Relaxed surfaces of Rh9Ta4Pt7 (P4/mmm)

Miller indices refer to the conventional cell with roughly a = 3.9 Å, c = 38.8 Å. A slab's termination, or an adsorbate's site, needn't be the most stable one. Unless it was free, the lattice is the bulk crystal's, which may come from another functional.

A (001) slab with Pt5Rh5Ta4 beyond the crystal's formula (Pt26Rh32Ta16), relaxed in r2SCAN:
74
Lattice="3.9205 0 0 0 3.9205 0 0 0 84.0529" pbc="T T F"
Pt 1.96 0 7.399
Pt 0 1.96 7.399
Ta 0 0 9.225
Pt 1.96 1.96 9.328
Rh 1.96 0 11.226
Rh 0 1.96 11.226
Ta 0 0 13.112
Pt 1.96 1.96 13.141
Rh 1.96 0 15.057
Rh 0 1.96 15.057
Ta 0 0 16.965
Pt 1.96 1.96 16.974
Rh 1.96 0 18.892
Rh 0 1.96 18.892
Ta 0 0 20.81
Pt 1.96 1.96 20.812
Rh 1.96 0 22.732
Rh 0 1.96 22.732
Ta 0 0 24.654
Pt 1.96 1.96 24.651
Rh 1.96 0 26.57
Rh 0 1.96 26.57
Ta 0 0 28.499
Pt 1.96 1.96 28.489
Rh 1.96 0 30.408
Rh 0 1.96 30.408
Pt 1.96 1.96 32.326
Ta 0 0 32.35
Rh 1.96 0 34.237
Rh 0 1.96 34.237
Ta 0 0 36.232
Pt 1.96 1.96 36.152
Rh 1.96 0 38.037
Rh 0 1.96 38.037
Pt 1.96 1.96 39.963
Pt 0 0 40.081
Pt 1.96 0 42.026
Pt 0 1.96 42.026
Pt 0 0 43.972
Pt 1.96 1.96 44.09
Rh 1.96 0 46.016
Rh 0 1.96 46.016
Ta 0 0 47.821
Pt 1.96 1.96 47.901
Rh 1.96 0 49.815
Rh 0 1.96 49.815
Ta 0 0 51.703
Pt 1.96 1.96 51.727
Rh 1.96 0 53.645
Rh 0 1.96 53.645
Ta 0 0 55.554
Pt 1.96 1.96 55.564
Rh 1.96 0 57.483
Rh 0 1.96 57.483
Ta 0 0 59.399
Pt 1.96 1.96 59.402
Rh 1.96 0 61.321
Rh 0 1.96 61.321
Ta 0 0 63.243
Pt 1.96 1.96 63.241
Rh 1.96 0 65.161
Rh 0 1.96 65.161
Ta 0 0 67.088
Pt 1.96 1.96 67.079
Rh 1.96 0 68.996
Rh 0 1.96 68.996
Ta 0 0 70.941
Pt 1.96 1.96 70.912
Rh 1.96 0 72.827
Rh 0 1.96 72.827
Pt 1.96 1.96 74.725
Ta 0 0 74.828
Pt 1.96 0 76.654
Pt 0 1.96 76.654

A (001) slab with Pt3RhTa2 beyond the crystal's formula (Pt24Rh28Ta14), relaxed in r2SCAN:
66
Lattice="3.9205 0 0 0 3.9205 0 0 0 76.4633" pbc="T T F"
Pt 1.96 0 7.446
Pt 0 1.96 7.446
Ta 0 0 9.273
Pt 1.96 1.96 9.373
Rh 1.96 0 11.272
Rh 0 1.96 11.272
Ta 0 0 13.159
Pt 1.96 1.96 13.187
Rh 1.96 0 15.103
Rh 0 1.96 15.103
Ta 0 0 17.013
Pt 1.96 1.96 17.02
Rh 1.96 0 18.938
Rh 0 1.96 18.938
Ta 0 0 20.858
Pt 1.96 1.96 20.858
Rh 1.96 0 22.776
Rh 0 1.96 22.776
Ta 0 0 24.705
Pt 1.96 1.96 24.695
Rh 1.96 0 26.613
Rh 0 1.96 26.613
Pt 1.96 1.96 28.53
Ta 0 0 28.555
Rh 1.96 0 30.442
Rh 0 1.96 30.442
Ta 0 0 32.437
Pt 1.96 1.96 32.356
Rh 1.96 0 34.242
Rh 0 1.96 34.242
Pt 1.96 1.96 36.168
Pt 0 0 36.286
Pt 1.96 0 38.232
Pt 0 1.96 38.232
Pt 0 0 40.177
Pt 1.96 1.96 40.295
Rh 1.96 0 42.221
Rh 0 1.96 42.221
Ta 0 0 44.026
Pt 1.96 1.96 44.107
Rh 1.96 0 46.021
Rh 0 1.96 46.021
Ta 0 0 47.908
Pt 1.96 1.96 47.933
Rh 1.96 0 49.851
Rh 0 1.96 49.851
Ta 0 0 51.758
Pt 1.96 1.96 51.768
Rh 1.96 0 53.687
Rh 0 1.96 53.687
Ta 0 0 55.605
Pt 1.96 1.96 55.606
Rh 1.96 0 57.526
Rh 0 1.96 57.526
Pt 1.96 1.96 59.444
Ta 0 0 59.451
Rh 1.96 0 61.361
Rh 0 1.96 61.361
Ta 0 0 63.304
Pt 1.96 1.96 63.276
Rh 1.96 0 65.191
Rh 0 1.96 65.191
Pt 1.96 1.96 67.09
Ta 0 0 67.19
Pt 1.96 0 69.017
Pt 0 1.96 69.017

A (001) slab with Pt8Rh6Ta4 beyond the crystal's formula (Pt22Rh24Ta12), relaxed in r2SCAN:
58
Lattice="3.9205 0 0 0 3.9205 0 0 0 68.8078" pbc="T T F"
Pt 1.96 0 7.458
Pt 0 1.96 7.458
Ta 0 0 9.284
Pt 1.96 1.96 9.386
Rh 1.96 0 11.284
Rh 0 1.96 11.284
Ta 0 0 13.171
Pt 1.96 1.96 13.199
Rh 1.96 0 15.114
Rh 0 1.96 15.114
Ta 0 0 17.026
Pt 1.96 1.96 17.032
Rh 1.96 0 18.949
Rh 0 1.96 18.949
Ta 0 0 20.876
Pt 1.96 1.96 20.868
Rh 1.96 0 22.786
Rh 0 1.96 22.786
Ta 0 0 24.727
Pt 1.96 1.96 24.703
Rh 1.96 0 26.615
Rh 0 1.96 26.615
Pt 1.96 1.96 28.529
Ta 0 0 28.609
Rh 1.96 0 30.415
Rh 0 1.96 30.415
Pt 1.96 1.96 32.341
Pt 0 0 32.459
Pt 1.96 0 34.404
Pt 0 1.96 34.404
Pt 0 0 36.349
Pt 1.96 1.96 36.467
Rh 1.96 0 38.393
Rh 0 1.96 38.393
Ta 0 0 40.198
Pt 1.96 1.96 40.279
Rh 1.96 0 42.193
Rh 0 1.96 42.193
Ta 0 0 44.081
Pt 1.96 1.96 44.105
Rh 1.96 0 46.022
Rh 0 1.96 46.022
Ta 0 0 47.932
Pt 1.96 1.96 47.94
Rh 1.96 0 49.859
Rh 0 1.96 49.859
Ta 0 0 51.781
Pt 1.96 1.96 51.776
Rh 1.96 0 53.694
Rh 0 1.96 53.694
Ta 0 0 55.637
Pt 1.96 1.96 55.609
Rh 1.96 0 57.524
Rh 0 1.96 57.524
Pt 1.96 1.96 59.422
Ta 0 0 59.524
Pt 1.96 0 61.35
Pt 0 1.96 61.35

A (001) slab with Pt3Rh7Ta4 beyond the crystal's formula (Pt24Rh34Ta16), relaxed in r2SCAN:
74
Lattice="3.9205 0 0 0 3.9205 0 0 0 84.0529" pbc="T T F"
Pt 0 1.96 7.429
Rh 1.96 0 7.459
Ta 0 0 9.176
Pt 1.96 1.96 9.336
Rh 1.96 0 11.241
Rh 0 1.96 11.254
Ta 0 0 13.104
Pt 1.96 1.96 13.157
Rh 1.96 0 15.07
Rh 0 1.96 15.067
Ta 0 0 16.967
Pt 1.96 1.96 16.984
Rh 1.96 0 18.902
Rh 0 1.96 18.901
Ta 0 0 20.815
Pt 1.96 1.96 20.82
Rh 1.96 0 22.739
Rh 0 1.96 22.739
Ta 0 0 24.659
Pt 1.96 1.96 24.658
Rh 1.96 0 26.576
Rh 0 1.96 26.576
Ta 0 0 28.504
Pt 1.96 1.96 28.495
Rh 1.96 0 30.413
Rh 0 1.96 30.413
Pt 1.96 1.96 32.33
Ta 0 0 32.354
Rh 1.96 0 34.241
Rh 0 1.96 34.241
Ta 0 0 36.235
Pt 1.96 1.96 36.154
Rh 1.96 0 38.039
Rh 0 1.96 38.039
Pt 1.96 1.96 39.964
Pt 0 0 40.082
Pt 1.96 0 42.026
Pt 0 1.96 42.026
Pt 0 0 43.971
Pt 1.96 1.96 44.089
Rh 1.96 0 46.014
Rh 0 1.96 46.014
Ta 0 0 47.818
Pt 1.96 1.96 47.899
Rh 1.96 0 49.812
Rh 0 1.96 49.812
Ta 0 0 51.699
Pt 1.96 1.96 51.723
Rh 1.96 0 53.64
Rh 0 1.96 53.64
Ta 0 0 55.548
Pt 1.96 1.96 55.558
Rh 1.96 0 57.477
Rh 0 1.96 57.477
Ta 0 0 59.394
Pt 1.96 1.96 59.395
Rh 1.96 0 61.314
Rh 0 1.96 61.314
Ta 0 0 63.238
Pt 1.96 1.96 63.233
Rh 1.96 0 65.151
Rh 0 1.96 65.152
Ta 0 0 67.086
Pt 1.96 1.96 67.069
Rh 1.96 0 68.983
Rh 0 1.96 68.986
Ta 0 0 70.949
Pt 1.96 1.96 70.896
Rh 1.96 0 72.812
Rh 0 1.96 72.799
Pt 1.96 1.96 74.717
Ta 0 0 74.877
Rh 1.96 0 76.594
Pt 0 1.96 76.624

A (001) slab with PtRh3Ta2 beyond the crystal's formula (Pt22Rh30Ta14), relaxed in r2SCAN:
66
Lattice="3.9205 0 0 0 3.9205 0 0 0 76.4633" pbc="T T F"
Rh 1.96 0 7.505
Pt 0 1.96 7.476
Ta 0 0 9.223
Pt 1.96 1.96 9.383
Rh 1.96 0 11.288
Rh 0 1.96 11.299
Ta 0 0 13.151
Pt 1.96 1.96 13.203
Rh 1.96 0 15.116
Rh 0 1.96 15.113
Ta 0 0 17.015
Pt 1.96 1.96 17.03
Rh 1.96 0 18.948
Rh 0 1.96 18.947
Ta 0 0 20.864
Pt 1.96 1.96 20.866
Rh 1.96 0 22.784
Rh 0 1.96 22.784
Ta 0 0 24.711
Pt 1.96 1.96 24.701
Rh 1.96 0 26.619
Rh 0 1.96 26.619
Pt 1.96 1.96 28.536
Ta 0 0 28.561
Rh 1.96 0 30.447
Rh 0 1.96 30.447
Ta 0 0 32.441
Pt 1.96 1.96 32.36
Rh 1.96 0 34.245
Rh 0 1.96 34.245
Pt 1.96 1.96 36.17
Pt 0 0 36.287
Pt 1.96 0 38.232
Pt 0 1.96 38.232
Pt 0 0 40.176
Pt 1.96 1.96 40.293
Rh 1.96 0 42.218
Rh 0 1.96 42.218
Ta 0 0 44.022
Pt 1.96 1.96 44.103
Rh 1.96 0 46.016
Rh 0 1.96 46.016
Ta 0 0 47.902
Pt 1.96 1.96 47.927
Rh 1.96 0 49.844
Rh 0 1.96 49.844
Ta 0 0 51.752
Pt 1.96 1.96 51.762
Rh 1.96 0 53.679
Rh 0 1.96 53.679
Ta 0 0 55.6
Pt 1.96 1.96 55.597
Rh 1.96 0 57.515
Rh 0 1.96 57.516
Ta 0 0 59.449
Pt 1.96 1.96 59.434
Rh 1.96 0 61.348
Rh 0 1.96 61.35
Ta 0 0 63.312
Pt 1.96 1.96 63.26
Rh 1.96 0 65.176
Rh 0 1.96 65.164
Pt 1.96 1.96 67.08
Ta 0 0 67.24
Rh 1.96 0 68.958
Pt 0 1.96 68.987

A (001) slab with Pt5Rh9Ta4 beyond the crystal's formula (Pt26Rh36Ta16), relaxed in r2SCAN:
78
Lattice="3.9205 0 0 0 3.9205 0 0 0 88.1395" pbc="T T F"
Pt 0 0 7.473
Pt 1.96 1.96 7.609
Rh 1.96 0 9.483
Rh 0 1.96 9.483
Ta 0 0 11.265
Pt 1.96 1.96 11.379
Rh 1.96 0 13.286
Rh 0 1.96 13.286
Ta 0 0 15.159
Pt 1.96 1.96 15.195
Rh 1.96 0 17.112
Rh 0 1.96 17.112
Ta 0 0 19.013
Pt 1.96 1.96 19.028
Rh 1.96 0 20.947
Rh 0 1.96 20.947
Ta 0 0 22.86
Pt 1.96 1.96 22.864
Rh 1.96 0 24.783
Rh 0 1.96 24.783
Ta 0 0 26.704
Pt 1.96 1.96 26.702
Rh 1.96 0 28.621
Rh 0 1.96 28.621
Ta 0 0 30.549
Pt 1.96 1.96 30.539
Rh 1.96 0 32.456
Rh 0 1.96 32.456
Ta 0 0 34.398
Pt 1.96 1.96 34.374
Rh 1.96 0 36.285
Rh 0 1.96 36.285
Pt 1.96 1.96 38.198
Ta 0 0 38.278
Rh 1.96 0 40.083
Rh 0 1.96 40.083
Pt 1.96 1.96 42.008
Pt 0 0 42.125
Pt 1.96 0 44.07
Pt 0 1.96 44.07
Pt 0 0 46.014
Pt 1.96 1.96 46.132
Rh 1.96 0 48.056
Rh 0 1.96 48.056
Ta 0 0 49.861
Pt 1.96 1.96 49.941
Rh 1.96 0 51.855
Rh 0 1.96 51.855
Ta 0 0 53.741
Pt 1.96 1.96 53.766
Rh 1.96 0 55.683
Rh 0 1.96 55.683
Ta 0 0 57.59
Pt 1.96 1.96 57.6
Rh 1.96 0 59.519
Rh 0 1.96 59.519
Ta 0 0 61.436
Pt 1.96 1.96 61.437
Rh 1.96 0 63.357
Rh 0 1.96 63.357
Ta 0 0 65.279
Pt 1.96 1.96 65.276
Rh 1.96 0 67.192
Rh 0 1.96 67.192
Ta 0 0 69.126
Pt 1.96 1.96 69.111
Rh 1.96 0 71.028
Rh 0 1.96 71.028
Pt 1.96 1.96 72.944
Ta 0 0 72.981
Rh 1.96 0 74.853
Rh 0 1.96 74.853
Pt 1.96 1.96 76.761
Ta 0 0 76.874
Rh 1.96 0 78.656
Rh 0 1.96 78.656
Pt 1.96 1.96 80.53
Pt 0 0 80.667
